Relaxed crystal structures

MgSO4 (Cmcm), relaxed in PBE:
{"group": "Cmcm", "cell": {"a": 5.228, "b": 8.029, "c": 6.633}, "sites": [["Mg", "4a", 0, 0, 0], ["S", "4c", 0, 0.3479, 0.25], ["O", "8f", 0, 0.2468, 0.0651], ["O", "8g", 0.235, 0.4585, 0.25]]}

BAsO4 (I-4), relaxed in PBE:
{"group": "I-4", "cell": {"a": 4.578, "c": 6.862}, "sites": [["As", "2a", 0, 0, 0], ["B", "2c", 0, 0.5, 0.25], ["O", "8g", 0.154, 0.2762, 0.133]]}

MgSO4 (I-4), relaxed in PBE:
{"group": "I-4", "cell": {"a": 5.279, "c": 7.697}, "sites": [["S", "2a", 0, 0, 0], ["Mg", "2c", 0, 0.5, 0.25], ["O", "8g", 0.1006, 0.2082, 0.1103]]}

B3AsO6 (C2), relaxed in PBE:
{"group": "C2", "cell": {"a": 14.445, "b": 11.299, "c": 11.122, "beta": 125.62}, "sites": [["As", "4c", 0.8755, 0.25, 0.962], ["B", "4c", 0.9359, 0.9539, 0.3609], ["B", "4c", 0.9083, 0.0945, 0.1815], ["B", "4c", 0.7732, 0.9369, 0.1079], ["O", "4c", 0.8085, 0.0368, 0.0724], ["O", "4c", 0.8373, 0.8953, 0.2527], ["O", "4c", 0.9711, 0.0538, 0.3262], ["O", "4c", 0.9477, 0.1903, 0.1494], ["O", "4c", 0.6761, 0.881, -0.0013], ["O", "2b", 0, 0.9076, 0.5], ["O", "2a", 0, 0.3246, 0]]}

Mg(NO3)2 (I-42d), relaxed in PBE:
{"group": "I-42d", "cell": {"a": 6.149, "c": 14.762}, "sites": [["Mg", "4a", 0, 0, 0], ["N", "8d", 0.1826, 0.25, 0.125], ["O", "8d", 0.9746, 0.25, 0.125], ["O", "16e", 0.2799, 0.1417, 0.0655]]}
